Relaxed crystal structures

TlCuMn2Te3 (Amm2), relaxed in r2SCAN+rVV10:
{"group": "Amm2", "cell": {"a": 11.725, "b": 4.176, "c": 7.724}, "sites": [["Tl", "2a", 0, 0, 0], ["Cu", "2b", 0.5, 0, 0.4064], ["Mn", "4c", 0.3076, 0, 0.6457], ["Te", "2b", 0.5, 0, 0.0823], ["Te", "4c", 0.2054, 0, 0.3273]]}

Tl2Cu2PdO4 (I4/mmm), relaxed in r2SCAN+rVV10:
{"group": "I4/mmm", "cell": {"a": 5.542, "c": 9.9}, "sites": [["Tl", "4e", 0, 0, 0.3174], ["Cu", "4c", 0, 0.5, 0], ["Pd", "2a", 0, 0, 0], ["O", "8h", 0.2558, 0.2558, 0]]}

TlCuCl2F (Cmme), relaxed in r2SCAN+rVV10:
{"group": "Cmme", "cell": {"a": 7.589, "b": 14.225, "c": 3.714}, "sites": [["Tl", "4e", 0.25, 0.25, 0], ["Cu", "4c", 0, 0, 0], ["F", "4a", 0.25, 0, 0], ["Cl", "8m", 0, 0.1187, 0.4422]]}

TlCuOF (I212121), relaxed in r2SCAN+rVV10:
{"group": "I2_12_12_1", "cell": {"a": 6.107, "b": 6.028, "c": 6.708}, "sites": [["Tl", "4c", 0, 0.25, 0.6327], ["Cu", "4c", 0, 0.25, 0.1804], ["O", "4a", 0.1455, 0, 0.25], ["F", "4b", 0.25, 0.3847, 0]]}

TlCuFe2S4 (Fmm2), relaxed in r2SCAN+rVV10:
{"group": "Fmm2", "cell": {"a": 7.418, "b": 7.532, "c": 14.486}, "sites": [["Tl", "4a", 0, 0, 0.253], ["Cu", "4a", 0, 0, 0.0108], ["Fe", "8b", 0.25, 0.25, 0.005], ["S", "8d", 0.2639, 0, 0.093], ["S", "8c", 0, 0.2438, 0.9166]]}

TlCuFe2Te4 (Fmm2), relaxed in r2SCAN+rVV10:
{"group": "Fmm2", "cell": {"a": 8.086, "b": 8.283, "c": 15.581}, "sites": [["Tl", "4a", 0, 0, 0.247], ["Cu", "4a", 0, 0, 0.0132], ["Fe", "8b", 0.25, 0.25, 0.0019], ["Te", "8d", 0.2757, 0, 0.1004], ["Te", "8c", 0, 0.2344, 0.9014]]}

TlCuFe2O4 (Fmm2), relaxed in r2SCAN+rVV10:
{"group": "Fmm2", "cell": {"a": 6.42, "b": 6.293, "c": 12.705}, "sites": [["Tl", "4a", 0, 0, 0.771], ["Cu", "4a", 0, 0, 0.1336], ["Fe", "8b", 0.25, 0.25, 0.0057], ["O", "8d", 0.2696, 0, 0.0931], ["O", "8c", 0, 0.2466, 0.9344]]}

TlCu2O2 (Imma), relaxed in HSE06+D3:
{"group": "Imma", "cell": {"a": 5.949, "b": 5.469, "c": 8.912}, "sites": [["Tl", "4e", 0, 0.25, 0.6449], ["Cu", "4a", 0, 0, 0], ["Cu", "4c", 0.25, 0.25, 0.25], ["O", "8i", 0.2202, 0.25, 0.0463]]}

Tl2Cu2MgO4 (I4/mmm), relaxed in r2SCAN+rVV10:
{"group": "I4/mmm", "cell": {"a": 5.476, "c": 9.849}, "sites": [["Tl", "4e", 0, 0, 0.3256], ["Cu", "4c", 0, 0.5, 0], ["Mg", "2a", 0, 0, 0], ["O", "8h", 0.2525, 0.2525, 0]]}

TlCuFe2S4 (Fmm2), relaxed in HSE06+D3:
{"group": "Fmm2", "cell": {"a": 7.395, "b": 7.529, "c": 14.802}, "sites": [["Tl", "4a", 0, 0, 0.253], ["Cu", "4a", 0, 0, 0.0113], ["Fe", "8b", 0.25, 0.25, 0.005], ["S", "8d", 0.2669, 0, 0.092], ["S", "8c", 0, 0.2426, 0.917]]}
